Relaxed point defects in HgCaO2 (R-3m)

Each is one defect in a periodic cell, named by the atoms that it adds and removes. Nearby atoms may have rearranged, and its site needn't be the most stable one. Unless it was free, the lattice is the bulk crystal's, which may come from another functional.

One O vacancy (Ca12Hg12O23, charge +1, atomic moments summing to 0.7 μB), relaxed in r2SCAN:
47
Lattice="-7.1496 2.0639 -6.233 -1.7874 -7.2237 -6.233 -8.937 1.032 6.233" pbc="T T T"
Hg -8.91 -5.13 -12.339
Ca -8.934 -2.95 -9.254
O -10.664 -4.158 -8.266
O -7.212 -4.165 -8.277
O -14.281 -4.136 -8.229
O -8.935 -0.971 -8.185
Hg -10.688 -4.141 -6.273
Hg -7.162 -4.135 -6.285
Hg -14.31 -4.139 -6.249
Hg -8.94 -0.977 -6.205
O -14.336 -4.146 -4.267
O -10.714 -4.137 -4.293
O -7.118 -4.109 -4.306
O -3.538 -4.15 -4.262
O -12.528 -1.037 -4.273
O -5.365 -0.986 -4.264
O -8.94 -0.988 -4.231
Ca -12.493 -5.155 -3.136
Ca -5.353 -5.158 -3.132
Ca -8.899 -5.138 -3.141
Ca -14.311 -2.072 -3.14
Ca -10.751 -2.093 -3.133
Ca -7.145 -2.058 -3.136
Ca -3.58 -2.066 -3.133
Ca -12.549 1.024 -3.135
Ca -9.074 0.953 -2.99
Ca -5.237 0.962 -3.026
O -12.538 -3.116 -1.988
O -8.932 -3.081 -1.995
O -5.358 -3.095 -1.998
O -14.326 -0.017 -1.99
O -10.799 -0.047 -1.954
O -3.524 -0.025 -1.952
O -7.145 0.061 -2.035
Hg -12.505 -3.111 -0.01
Hg -8.952 -3.099 -0.016
Hg -5.372 -3.101 -0.018
Hg -14.312 0.016 -0.012
Hg -10.769 -0.026 0.026
Hg -7.145 0.037 -0.042
Hg -3.527 -0.029 0.029
O -7.155 0.018 1.939
O -8.974 -3.115 1.967
O -10.726 0.002 1.998
O -3.537 -0.02 2.003
Ca -8.923 -1.018 3.096
O -8.899 1.048 4.257

One Ca vacancy (Ca11Hg12O24, charge -2), relaxed in r2SCAN:
47
Lattice="-7.1496 2.0639 -6.233 -1.7874 -7.2237 -6.233 -8.937 1.032 6.233" pbc="T T T"
O -8.928 -5.161 -10.467
Ca -8.925 -3.118 -9.356
O -10.671 -4.159 -8.283
O -7.156 -4.135 -8.239
O -8.966 -1.073 -8.233
O -13.991 -4.287 -8.094
Hg -10.795 -4.102 -6.311
Hg -7.066 -4.083 -6.266
Hg -8.943 -1.053 -6.26
Hg -14.224 -4.163 -6.162
Hg -3.556 -4.134 -6.215
Hg -12.502 -1.031 -6.194
Hg -5.352 -1.021 -6.213
Hg -7.228 2.011 -6.206
O -11.028 -3.978 -4.379
O -6.85 -3.957 -4.337
O -8.925 -1.032 -4.285
O -14.35 -4.105 -4.189
O -3.528 -4.121 -4.242
O -16.088 -1.091 -4.194
O -12.495 -1.022 -4.219
O -5.332 -0.999 -4.239
Ca -12.492 -5.168 -3.128
Ca -5.379 -5.16 -3.111
Ca -14.283 -2.058 -3.112
Ca -10.697 -2.118 -3.123
Ca -7.155 -2.084 -3.109
Ca -3.574 -2.069 -3.12
Ca -8.951 1.017 -3.129
Ca -5.371 1.046 -3.117
Ca -12.537 1.076 -3.116
O -12.519 -3.111 -1.956
O -14.309 -0.009 -1.954
O -10.738 -0.02 -2.021
O -3.619 -0.017 -1.998
O -7.146 0.051 -2.045
O -5.338 -3.091 -1.944
O -8.919 -2.769 -1.868
Hg -7.158 -0.08 -0.072
Hg -10.731 -0.011 -0.045
Hg -3.589 -0.004 -0.024
Hg -8.925 -3.025 0.065
O -7.165 -0.338 1.861
O -10.746 -0.015 1.938
O -3.566 0.006 1.95
Ca -8.929 -1.02 3.104
O -9.231 0.855 4.331

One Hg vacancy (Ca12Hg11O24, charge -2), relaxed in r2SCAN:
47
Lattice="-7.1496 2.0639 -6.233 -1.7874 -7.2237 -6.233 -8.937 1.032 6.233" pbc="T T T"
O -8.917 -5.148 -10.41
Ca -8.928 -3.182 -9.451
O -14.286 -4.143 -8.197
O -10.766 -4.107 -8.21
O -7.103 -4.106 -8.185
O -8.969 -1.061 -8.227
Hg -8.917 -1.003 -6.253
Hg -3.556 -4.16 -6.234
Hg -14.331 -4.13 -6.216
Hg -10.744 -4.094 -6.235
Hg -7.14 -4.124 -6.211
O -10.723 -4.076 -4.26
O -3.613 -4.122 -4.258
O -5.378 -1.066 -4.259
O -12.49 -1.017 -4.258
O -8.931 -1.048 -4.272
O -14.259 -4.11 -4.243
O -7.181 -4.146 -4.232
Ca -8.833 1.091 -3.233
Ca -5.432 1.081 -3.217
Ca -5.382 -5.171 -3.124
Ca -14.291 -2.06 -3.117
Ca -10.704 -2.051 -3.111
Ca -7.168 -2.077 -3.125
Ca -3.58 -2.068 -3.12
Ca -12.489 1.043 -3.112
Ca -12.441 -5.209 -3.019
Ca -9.038 -5.219 -3.004
O -12.493 -3.062 -1.977
O -8.941 -3.08 -1.964
O -5.382 -3.111 -1.979
O -7.149 -0.052 -1.976
O -14.259 -0.006 -1.978
O -10.69 0.018 -2.005
O -3.613 -0.018 -1.994
Hg -8.955 -3.125 0.016
Hg -5.361 -3.096 -0.002
Hg -14.316 0.032 -0.002
Hg -10.732 -0.004 -0.026
Hg -7.127 -0.035 -0.001
Hg -3.541 0.002 -0.021
O -10.769 -0.023 1.948
O -8.903 -3.068 1.99
O -7.105 -0.021 1.974
O -3.586 0.015 1.96
Ca -8.944 -0.946 3.214
O -8.955 1.02 4.172

One Hg vacancy (Ca12Hg11O24, charge -1, atomic moments summing to 0.8 μB), loosely relaxed in r2SCAN:
47
Lattice="-7.1496 2.0639 -6.233 -1.7874 -7.2237 -6.233 -8.937 1.032 6.233" pbc="T T T"
O -8.937 -5.158 -10.464
Ca -8.932 -3.129 -9.422
O -14.283 -4.139 -8.202
O -10.725 -4.128 -8.217
O -7.141 -4.127 -8.208
O -8.953 -1.051 -8.221
Hg -14.318 -4.131 -6.223
Hg -10.727 -4.122 -6.236
Hg -7.149 -4.129 -6.227
Hg -8.922 -1.014 -6.246
O -10.723 -4.121 -4.255
O -3.593 -4.118 -4.258
O -5.366 -1.051 -4.258
O -12.501 -1.023 -4.257
O -8.936 -1.048 -4.266
O -14.271 -4.12 -4.247
O -7.164 -4.136 -4.246
Ca -8.902 1.052 -3.195
Ca -5.388 1.052 -3.189
Ca -5.365 -5.166 -3.121
Ca -14.298 -2.065 -3.119
Ca -10.717 -2.063 -3.115
Ca -7.156 -2.066 -3.121
Ca -3.574 -2.064 -3.118
Ca -12.508 1.038 -3.115
Ca -12.478 -5.182 -3.046
Ca -8.974 -5.183 -3.04
O -12.506 -3.078 -1.978
O -8.936 -3.08 -1.97
O -5.371 -3.105 -1.98
O -14.28 -0.01 -1.979
O -10.709 0.007 -1.991
O -7.147 -0.006 -1.983
O -3.598 -0.009 -1.989
Hg -12.5 -3.115 -0.001
Hg -8.95 -3.113 0.009
Hg -5.362 -3.096 -0.002
Hg -14.309 0.019 -0.002
Hg -10.724 0 -0.009
Hg -7.145 -0.007 -0.002
Hg -3.553 0.003 -0.013
O -8.918 -3.075 1.985
O -10.731 -0.002 1.971
O -7.145 -0.001 1.979
O -3.59 0.01 1.966
Ca -8.939 -0.994 3.187
O -8.934 1.03 4.222

One interstitial O atom (Ca12Hg12O25, charge -1, atomic moments summing to 0.9 μB), relaxed in r2SCAN:
49
Lattice="-7.1496 2.0639 -6.233 -1.7874 -7.2237 -6.233 -8.937 1.032 6.233" pbc="T T T"
Hg -8.922 -5.153 -12.426
O -8.911 -5.145 -10.449
Ca -8.945 -3.103 -9.307
O -14.309 -4.156 -8.177
O -10.733 -4.163 -8.174
O -7.141 -4.128 -8.164
Hg -8.976 -1.02 -6.275
Hg -3.587 -4.313 -6.229
Hg -14.308 -4.157 -6.198
Hg -10.716 -4.14 -6.197
Hg -7.138 -4.124 -6.186
Hg -5.524 -0.955 -6.229
O -12.521 -1.036 -4.278
O -8.968 -1.043 -4.289
O -3.596 -4.349 -4.228
O -14.307 -4.13 -4.222
O -10.697 -4.102 -4.22
O -7.157 -4.133 -4.208
O -5.562 -0.941 -4.228
Ca -3.572 -2.067 -3.39
Ca -8.927 1.035 -3.158
Ca -12.497 -5.15 -3.081
Ca -8.942 -5.164 -3.081
Ca -5.37 -5.196 -3.091
Ca -14.291 -2.061 -3.079
Ca -7.181 -2.056 -3.09
Ca -10.741 -2.049 -3.089
Ca -12.505 1.007 -3.089
Ca -5.37 1.024 -3.075
O -12.516 -3.126 -1.992
O -5.342 -3.091 -2.015
O -1.834 -3.068 -2.027
O -3.57 -0.064 -2.029
O -14.324 0.007 -1.992
O -10.654 0.037 -2.028
O -8.963 -3.097 -1.945
O -7.18 0.004 -1.94
Hg -8.965 -3.093 0.034
Hg -5.345 -3.089 -0.033
Hg -7.155 0.009 0.037
Hg -3.579 -0.045 -0.044
Hg -10.517 0.119 -0.039
O -12.379 -0.963 0.466
O -3.598 -0.024 1.943
O -8.944 -3.104 2.009
O -7.111 0.013 2.014
O -10.498 0.128 1.958
Ca -8.917 -1.028 3.151
O -8.923 1.036 4.295

One interstitial Ca atom (Ca13Hg12O24, charge +2), relaxed in r2SCAN:
49
Lattice="-7.1496 2.0639 -6.233 -1.7874 -7.2237 -6.233 -8.937 1.032 6.233" pbc="T T T"
O -8.941 -5.159 -10.501
Ca -8.919 -3.112 -9.36
O -14.369 -4.217 -8.173
O -10.681 -4.157 -8.185
O -7.181 -4.149 -8.237
O -8.851 -1.062 -8.175
Hg -7.404 -4.271 -6.295
Hg -14.331 -4.154 -6.196
Hg -10.7 -4.153 -6.21
Hg -8.871 -1.049 -6.202
Ca -5.354 -3.085 -4.578
O -12.529 -1.039 -4.482
O -3.478 -4.151 -4.354
O -5.336 -0.929 -4.363
O -7.229 -4.162 -4.282
O -14.307 -4.119 -4.232
O -10.692 -4.132 -4.248
O -8.915 -1.028 -4.233
Ca -12.491 -5.14 -3.176
Ca -14.299 -2.066 -3.161
Ca -10.764 -2.044 -3.22
Ca -12.509 0.989 -3.222
Ca -8.991 -5.193 -3.058
Ca -8.922 1.038 -3.131
Ca -5.366 1.053 -3.128
Ca -5.394 -5.414 -2.877
Ca -7.392 -1.969 -2.876
Ca -3.312 -1.919 -2.909
O -5.343 -3.086 -2.259
O -12.473 -3.093 -2.078
O -14.269 0.025 -2.085
O -10.74 -0.013 -2.032
O -7.148 0.046 -1.953
O -9.051 -3.12 -1.939
O -3.555 0.08 -1.944
Hg -5.355 -3.093 -0.225
Hg -12.254 -3.207 -0.134
Hg -10.735 -0.008 -0.054
Hg -14.264 0.281 -0.142
Hg -8.977 -3.116 0.038
Hg -7.154 0.032 0.022
Hg -0.035 -0.021 -0.009
Hg -3.555 0.064 0.03
O -10.713 0.005 1.93
O -8.935 -3.106 2.002
O -7.134 0.034 1.984
O -3.557 0.021 1.999
Ca -8.904 -1.027 3.055
O -8.999 0.989 4.248

One interstitial Ca atom (Ca13Hg12O24, charge +1, atomic moments summing to 0.8 μB), loosely relaxed in r2SCAN:
49
Lattice="-7.1496 2.0639 -6.233 -1.7874 -7.2237 -6.233 -8.937 1.032 6.233" pbc="T T T"
O -8.945 -5.162 -10.511
Ca -8.922 -3.107 -9.369
O -7.186 -4.151 -8.27
O -14.369 -4.203 -8.172
O -10.666 -4.161 -8.186
O -8.853 -1.069 -8.177
Hg -7.451 -4.309 -6.33
Hg -14.318 -4.12 -6.197
Hg -10.709 -4.136 -6.209
Hg -8.901 -1.053 -6.197
Ca -5.362 -3.102 -4.682
O -3.48 -4.171 -4.361
O -5.353 -0.933 -4.369
O -7.245 -4.183 -4.323
O -12.538 -1.068 -4.283
O -14.308 -4.119 -4.232
O -10.698 -4.143 -4.246
O -8.901 -1.035 -4.223
Ca -12.502 -5.15 -3.179
Ca -10.757 -2.045 -3.201
Ca -12.505 0.98 -3.208
Ca -8.981 -5.193 -3.072
Ca -14.284 -2.059 -3.146
Ca -8.926 1.036 -3.131
Ca -5.363 1.047 -3.138
Ca -5.383 -5.377 -2.866
Ca -7.342 -1.981 -2.867
Ca -3.378 -1.951 -2.874
O -5.356 -3.107 -2.446
O -12.459 -3.121 -2.072
O -14.294 0.052 -2.075
O -10.714 -0.002 -2
O -7.145 0.063 -1.961
O -9.027 -3.134 -1.941
O -3.559 0.091 -1.948
Hg -5.273 -2.885 -0.166
Hg -12.214 -3.272 -0.132
Hg -14.296 0.335 -0.137
Hg -8.93 -3.12 0.034
Hg -10.734 -0.01 -0.026
Hg -7.139 0.004 0.019
Hg -3.575 0.046 0.034
Hg -0.038 -0.022 -0.018
O -8.933 -3.106 2.001
O -10.751 -0.013 1.957
O -7.146 0.025 1.987
O -3.555 0.029 2.01
Ca -8.923 -1.03 3.05
O -8.995 0.992 4.239

One interstitial Hg atom (Ca12Hg13O24, charge +1, atomic moments summing to 0.8 μB), loosely relaxed in r2SCAN:
49
Lattice="-7.1496 2.0639 -6.233 -1.7874 -7.2237 -6.233 -8.937 1.032 6.233" pbc="T T T"
O -8.944 -5.163 -10.486
Ca -8.913 -3.117 -9.333
O -7.222 -4.17 -8.206
O -14.309 -4.148 -8.169
O -10.722 -4.145 -8.204
O -8.906 -1.044 -8.202
Hg -7.55 -4.362 -6.259
Hg -10.739 -4.153 -6.226
Hg -14.294 -4.093 -6.188
Hg -8.894 -1.041 -6.226
Hg -7.192 2.039 -6.228
Hg -5.347 -3.087 -5.218
O -3.46 -4.173 -4.3
O -10.701 -4.148 -4.256
O -12.526 -1.037 -4.308
O -8.899 -1.032 -4.252
O -5.356 -0.91 -4.302
O -7.261 -4.192 -4.236
O -14.308 -4.078 -4.212
Ca -12.511 -5.17 -3.174
Ca -10.711 -2.059 -3.18
Ca -12.5 1.039 -3.178
Ca -8.936 1.03 -3.123
Ca -5.366 1.06 -3.097
Ca -5.374 -5.251 -3.002
Ca -8.992 -5.192 -3.034
Ca -14.276 -2.05 -3.043
Ca -7.233 -2.031 -3.002
Ca -3.478 -2.013 -3.009
O -5.348 -3.093 -2.056
O -12.401 -3.152 -2.048
O -10.739 -0.012 -2.018
O -7.158 0.004 -1.969
O -3.566 0.025 -1.97
O -14.291 0.118 -2.049
O -8.958 -3.1 -1.938
Hg -12.102 -3.314 -0.097
Hg -5.363 -3.096 -0.056
Hg -14.289 0.462 -0.099
Hg -8.901 -3.11 0.043
Hg -10.753 -0.016 -0.043
Hg -7.177 -0.002 0.008
Hg -3.561 0.04 0.007
O -10.752 -0.012 1.936
O -8.9 -3.124 2.018
O -7.156 0.032 1.978
O -3.556 0.033 1.98
Ca -8.945 -1.027 3.057
O -8.995 0.994 4.26

O in place of one Ca atom (Ca11Hg12O25, charge -2), loosely relaxed in r2SCAN:
48
Lattice="-7.1496 2.0639 -6.233 -1.7874 -7.2237 -6.233 -8.937 1.032 6.233" pbc="T T T"
O -8.897 -5.135 -10.443
Ca -8.893 -3.092 -9.353
O -10.638 -4.156 -8.32
O -7.107 -4.104 -8.251
O -8.965 -1.092 -8.266
O -13.915 -4.274 -8.123
Hg -10.765 -4.091 -6.347
Hg -7.027 -4.054 -6.278
Hg -8.91 -1.015 -6.296
Hg -14.146 -4.139 -6.193
Hg -17.348 -3.957 -6.102
O -11.01 -3.962 -4.415
O -3.482 -4.104 -4.282
O -6.822 -3.935 -4.348
O -12.467 -1 -4.256
O -8.884 -1.013 -4.322
O -5.302 -0.964 -4.266
O -14.348 -4.07 -4.221
Ca -12.516 -5.122 -3.194
Ca -5.329 -5.136 -3.152
Ca -10.66 -2.098 -3.165
Ca -3.531 -2.043 -3.158
Ca -8.936 1.032 -3.182
Ca -12.513 1.11 -3.165
Ca -7.119 -2.056 -3.136
Ca -14.251 -2.022 -3.133
Ca -5.346 1.063 -3.097
O -10.721 0.001 -2.084
O -7.138 0.077 -2.073
O -12.481 -3.1 -1.995
O -5.3 -3.067 -1.981
O -14.28 0.019 -1.979
O -3.63 -0.005 -2.041
O -8.886 -2.705 -1.878
Hg -7.147 -0.06 -0.099
Hg -10.707 0.007 -0.108
Hg -3.536 0.015 -0.07
Hg -12.45 -3.102 -0.021
Hg -5.314 -3.068 0.001
Hg -14.263 0.037 -0.005
Hg -8.89 -2.952 0.055
O -7.158 -0.329 1.83
O -10.709 0.015 1.873
O -3.531 0.036 1.904
O -8.914 -3.119 2.029
Ca -8.914 -0.991 3.104
O -8.447 1.118 4.358
O -9.871 0.589 4.499

O in place of one Ca atom (Ca11Hg12O25, charge -1, atomic moments summing to 0.9 μB), loosely relaxed in r2SCAN:
48
Lattice="-7.1496 2.0639 -6.233 -1.7874 -7.2237 -6.233 -8.937 1.032 6.233" pbc="T T T"
O -8.876 -5.125 -10.428
Ca -8.892 -3.076 -9.33
O -10.634 -4.158 -8.309
O -8.943 -1.042 -8.265
O -7.107 -4.101 -8.24
O -13.932 -4.273 -8.123
Hg -10.75 -4.101 -6.344
Hg -7.037 -4.061 -6.268
Hg -8.908 -1.01 -6.29
Hg -14.15 -4.138 -6.195
Hg -17.327 -3.912 -6.073
O -10.996 -3.974 -4.412
O -3.484 -4.11 -4.28
O -6.863 -3.964 -4.335
O -12.483 -1.01 -4.264
O -8.891 -1.013 -4.32
O -5.313 -0.96 -4.269
O -14.357 -4.065 -4.227
Ca -12.544 -5.11 -3.233
Ca -5.336 -5.135 -3.154
Ca -10.664 -2.09 -3.16
Ca -3.541 -2.044 -3.173
Ca -8.941 1.029 -3.187
Ca -7.12 -2.065 -3.149
Ca -14.252 -2.028 -3.113
Ca -12.494 1.096 -3.149
Ca -5.331 1.059 -3.077
O -10.712 -0.003 -2.078
O -7.139 0.076 -2.063
O -12.472 -3.117 -1.996
O -5.297 -3.06 -1.987
O -14.295 0.047 -1.984
O -3.583 0.001 -2.035
O -8.891 -2.739 -1.89
Hg -10.702 0.009 -0.105
Hg -7.142 -0.041 -0.098
Hg -3.538 0.016 -0.059
Hg -12.45 -3.107 -0.019
Hg -5.32 -3.069 -0.008
Hg -8.889 -2.969 0.043
Hg -14.275 0.049 -0.008
O -7.15 -0.319 1.832
O -10.698 0.021 1.875
O -3.536 0.031 1.911
O -8.91 -3.139 2.014
Ca -8.917 -1.044 3.033
O -8.495 1.152 4.354
O -9.837 0.579 4.486

O in place of one Ca atom (Ca11Hg12O25, charge +1, atomic moments summing to 0.9 μB), loosely relaxed in r2SCAN:
48
Lattice="-7.1496 2.0639 -6.233 -1.7874 -7.2237 -6.233 -8.937 1.032 6.233" pbc="T T T"
O -8.954 -5.204 -10.516
Ca -8.911 -3.059 -9.346
O -10.598 -4.204 -8.331
O -7.185 -4.122 -8.245
O -8.86 -0.962 -8.207
O -13.816 -4.33 -8.04
Hg -10.824 -4.091 -6.386
Hg -7.109 -4.13 -6.273
Hg -8.904 -1.063 -6.228
Hg -14.191 -4.165 -6.138
O -11.215 -3.896 -4.489
O -3.492 -4.086 -4.256
O -6.913 -4.049 -4.334
O -12.569 -0.988 -4.256
O -14.453 -4.05 -4.191
O -8.94 -1.138 -4.246
O -5.334 -1.017 -4.244
Ca -5.314 -5.174 -3.175
Ca -12.616 -5.067 -3.177
Ca -10.823 -2.076 -3.22
Ca -7.083 -2.114 -3.218
Ca -3.546 -2.051 -3.105
Ca -14.323 -2.005 -3.073
Ca -8.962 0.954 -3.143
Ca -5.392 1.015 -3.066
Ca -12.482 1.062 -3.081
O -9.219 -5.054 -2.336
O -10.488 -5.723 -2.018
O -9.29 -3.64 -2.014
O -12.556 -3.068 -1.97
O -5.363 -3.102 -1.975
O -10.68 -0.133 -1.955
O -7.183 -0.089 -2.022
O -3.547 0.008 -1.979
O -14.336 0.086 -1.963
Hg -7.137 -0.105 -0.052
Hg -10.609 -6.061 0.011
Hg -9.024 -3.31 0.003
Hg -5.389 -3.079 0.001
Hg -12.518 -3.049 0.005
Hg -14.296 0.049 0.012
Hg -10.685 -0.018 0.021
Hg -3.555 -0.014 -0.004
O -8.922 -3.028 1.939
O -7.095 -0.234 1.891
O -3.547 -0.041 1.963
O -10.698 0.072 2.007
Ca -8.896 -0.977 3.043

O in place of one Hg atom (Ca12Hg11O25, charge +2), loosely relaxed in r2SCAN:
48
Lattice="-7.1496 2.0639 -6.233 -1.7874 -7.2237 -6.233 -8.937 1.032 6.233" pbc="T T T"
O -8.848 -5.139 -10.885
Ca -8.96 -3.046 -9.373
O -10.699 -4.157 -8.252
O -7.201 -4.158 -8.327
O -8.927 -1.027 -8.25
Hg -10.718 -4.172 -6.263
Hg -14.349 -4.126 -6.304
Hg -7.145 -4.126 -6.345
Hg -8.942 -1.036 -6.268
O -7.75 1.866 -5.835
O -7.099 -4.095 -4.363
O -10.731 -4.194 -4.27
O -14.32 -4.137 -4.323
O -3.561 -4.127 -4.303
O -12.522 -1.032 -4.302
O -8.951 -1.021 -4.292
O -5.359 -1.012 -4.313
Ca -8.815 -5.09 -3.271
Ca -5.344 -5.158 -3.159
Ca -12.599 -5.106 -3.208
Ca -14.31 -2.074 -3.175
Ca -10.741 -2.082 -3.153
Ca -3.578 -2.065 -3.163
Ca -7.143 -2.041 -3.164
Ca -12.538 1.028 -3.152
Ca -9.021 0.987 -3.097
Ca -5.318 0.991 -3.148
O -8.934 -3.13 -2.056
O -7.179 -6.175 -2.048
O -12.529 -3.125 -2.025
O -5.362 -3.092 -2.024
O -14.338 -0.003 -2.037
O -10.759 -0.02 -1.966
O -7.155 0.043 -2.027
O -3.57 0.003 -2.012
Hg -8.96 -3.165 -0.08
Hg -14.329 0.03 -0.059
Hg -12.509 -3.119 -0.047
Hg -5.365 -3.098 -0.046
Hg -10.717 0.001 0.016
Hg -7.182 0.028 -0.038
Hg -3.604 0.001 -0.031
O -8.966 -3.136 1.902
O -3.581 -0.005 1.945
O -10.676 0.031 2.006
O -7.213 0.03 1.955
Ca -8.937 -1.151 3.004
O -8.835 1.023 5.506

O in place of one Hg atom (Ca12Hg11O25, charge -2), loosely relaxed in r2SCAN:
48
Lattice="-7.1496 2.0639 -6.233 -1.7874 -7.2237 -6.233 -8.937 1.032 6.233" pbc="T T T"
O -8.931 -5.155 -10.409
Ca -8.937 -3.197 -9.454
O -14.276 -4.126 -8.194
O -10.776 -4.131 -8.188
O -7.093 -4.096 -8.192
O -9.013 -1.184 -8.234
Hg -8.927 -1.02 -6.263
Hg -3.558 -4.155 -6.228
Hg -14.312 -4.124 -6.21
Hg -10.749 -4.114 -6.212
Hg -7.128 -4.113 -6.221
Hg -5.38 -0.998 -6.229
O -3.607 -4.098 -4.255
O -8.925 -1.053 -4.272
O -5.358 -1.069 -4.257
O -12.486 -1.013 -4.251
O -14.237 -4.119 -4.234
O -10.719 -4.118 -4.229
O -7.162 -4.132 -4.236
Ca -8.847 1.084 -3.244
Ca -5.45 1.084 -3.22
Ca -8.936 -5.156 -3.077
Ca -5.352 -5.165 -3.118
Ca -14.288 -2.055 -3.118
Ca -10.699 -2.056 -3.111
Ca -7.15 -2.051 -3.119
Ca -3.552 -2.048 -3.08
Ca -12.491 1.052 -3.11
Ca -12.485 -5.228 -2.952
O -12.492 -3.077 -1.973
O -8.923 -3.075 -1.961
O -5.376 -3.106 -1.975
O -14.272 0.01 -1.974
O -10.714 0.004 -1.982
O -7.175 -0.046 -1.953
O -3.744 0.01 -1.999
O -1 -0.591 -1.401
Hg -8.943 -3.105 0.023
Hg -5.353 -3.09 0.002
Hg -10.715 0.008 -0.001
Hg -7.151 -0.025 0.023
Hg -3.562 0.004 -0.028
O -8.903 -3.041 1.999
O -10.715 0.009 1.98
O -7.139 0.005 2.005
O -3.588 0.024 1.961
Ca -8.98 -0.968 3.278
O -8.751 1.159 4.309

O in place of one Hg atom (Ca12Hg11O25, charge +1, atomic moments summing to 0.9 μB), loosely relaxed in r2SCAN:
48
Lattice="-7.1496 2.0639 -6.233 -1.7874 -7.2237 -6.233 -8.937 1.032 6.233" pbc="T T T"
O -8.999 -5.186 -10.769
Ca -8.971 -3.063 -9.385
O -7.212 -4.164 -8.326
O -8.926 -1.015 -8.258
O -10.713 -4.156 -8.25
Hg -10.728 -4.176 -6.262
Hg -14.344 -4.118 -6.32
Hg -7.161 -4.13 -6.345
Hg -8.947 -1.029 -6.273
O -7.592 1.931 -5.879
O -7.107 -4.091 -4.364
O -10.74 -4.198 -4.266
O -14.355 -4.115 -4.338
O -3.567 -4.126 -4.306
O -12.536 -1.038 -4.302
O -8.96 -1.026 -4.294
O -5.365 -1.017 -4.312
Ca -12.638 -5.094 -3.253
Ca -8.828 -5.094 -3.263
Ca -5.356 -5.158 -3.167
Ca -14.318 -2.075 -3.169
Ca -10.753 -2.078 -3.164
Ca -3.586 -2.064 -3.162
Ca -7.152 -2.046 -3.166
Ca -12.543 1.025 -3.165
Ca -5.351 0.998 -3.175
Ca -9.03 0.99 -3.116
O -7.184 -6.185 -2.066
O -8.955 -3.128 -2.06
O -12.531 -3.144 -2.03
O -5.372 -3.094 -2.029
O -14.348 -0.001 -2.039
O -10.783 -0.031 -1.971
O -7.168 0.04 -2.027
O -3.561 0.01 -2.029
O -10.164 -6.171 -0.519
Hg -8.971 -3.156 -0.083
Hg -12.519 -3.12 -0.05
Hg -14.333 0.018 -0.058
Hg -5.381 -3.098 -0.049
Hg -10.726 0.001 0.01
Hg -7.199 0.032 -0.038
Hg -3.596 0.001 -0.045
O -8.971 -3.156 1.898
O -3.592 -0.006 1.935
O -10.673 0.034 2.002
O -7.229 0.032 1.958
Ca -8.944 -1.168 2.987

O in place of one Hg atom (Ca12Hg11O25, charge -1, atomic moments summing to 0.9 μB), loosely relaxed in r2SCAN:
48
Lattice="-7.1496 2.0639 -6.233 -1.7874 -7.2237 -6.233 -8.937 1.032 6.233" pbc="T T T"
O -8.938 -5.165 -10.514
Ca -8.943 -3.183 -9.46
O -14.311 -4.118 -8.209
O -10.746 -4.141 -8.198
O -7.132 -4.118 -8.223
O -8.975 -1.119 -8.235
Hg -7.143 -4.121 -6.251
Hg -8.933 -1.054 -6.254
Hg -3.568 -4.155 -6.223
Hg -14.323 -4.118 -6.227
Hg -10.739 -4.139 -6.221
Hg -12.506 -1.028 -6.221
Hg -5.382 -1.009 -6.221
O -7.138 -4.118 -4.267
O -8.941 -1.062 -4.268
O -14.262 -4.113 -4.249
O -10.734 -4.141 -4.234
O -3.6 -4.111 -4.25
O -5.362 -1.059 -4.247
O -12.497 -1.019 -4.241
Ca -8.891 -5.133 -3.151
Ca -8.873 1.068 -3.24
Ca -5.442 1.07 -3.22
Ca -5.352 -5.168 -3.112
Ca -14.295 -2.056 -3.112
Ca -10.711 -2.056 -3.102
Ca -7.152 -2.051 -3.111
Ca -3.582 -2.068 -3.101
Ca -12.499 1.041 -3.101
Ca -12.547 -5.156 -3.037
O -12.503 -3.087 -1.971
O -8.932 -3.112 -1.977
O -5.381 -3.11 -1.966
O -14.289 0.006 -1.968
O -7.169 -0.016 -1.96
O -3.663 0.007 -2.004
O -10.704 0.01 -1.945
O -0.762 -0.429 -1.021
Hg -8.942 -3.115 0.006
Hg -10.693 0.019 0.037
Hg -7.171 -0.005 0.016
Hg -3.592 0.016 -0.022
O -8.911 -3.061 1.983
O -10.699 0.019 2.026
O -7.171 0.002 2.003
O -3.605 0.015 1.964
Ca -8.956 -1.054 3.205
O -8.809 1.117 4.278

Ca in place of one O atom (Ca13Hg12O23, charge +2), loosely relaxed in r2SCAN:
48
Lattice="-7.1496 2.0639 -6.233 -1.7874 -7.2237 -6.233 -8.937 1.032 6.233" pbc="T T T"
Ca -8.939 -3.027 -9.434
O -10.676 -4.111 -8.272
O -7.197 -4.124 -8.258
O -14.282 -4.152 -8.231
O -8.988 -1.113 -8.219
Hg -10.67 -4.06 -6.286
Hg -7.164 -4.073 -6.27
Hg -3.633 -4.141 -6.258
Hg -9.062 -1.078 -6.258
Hg -14.336 -4.165 -6.25
Hg -12.524 -1.039 -6.227
Ca -7.127 0.461 -4.444
O -14.329 -4.199 -4.259
O -10.66 -4.053 -4.323
O -7.116 -4.072 -4.295
O -3.619 -4.088 -4.274
O -12.497 -1.041 -4.261
O -8.883 -0.857 -4.253
O -5.402 -0.885 -4.271
O -10.702 2.012 -4.111
Ca -12.359 -5.198 -3.178
Ca -8.915 -5.181 -3.182
Ca -14.3 -2.077 -3.187
Ca -12.635 1.028 -3.178
Ca -5.366 -5.146 -3.129
Ca -10.793 -2.115 -3.093
Ca -3.581 -2.105 -3.095
Ca -7.171 -2.208 -3.012
Ca -9.361 1.008 -2.655
Ca -4.875 1.028 -2.702
O -7.118 0.224 -2.226
O -12.578 -3.181 -2.007
O -8.966 -3.081 -1.984
O -5.378 -3.085 -1.972
O -14.317 -0.065 -2.01
O -11.02 -0.143 -1.871
O -3.289 -0.149 -1.813
Hg -7.126 0.088 -0.192
Hg -10.743 -5.673 -0.061
Hg -14.191 -0.042 -0.054
Hg -8.933 -3.074 0.003
Hg -10.894 -0.115 0.101
Hg -3.379 -0.104 0.162
O -7.156 -0.002 1.771
O -8.924 -3.065 1.977
O -10.777 -0.049 2.047
Ca -8.945 -1.004 3.125
O -8.829 1.038 4.088
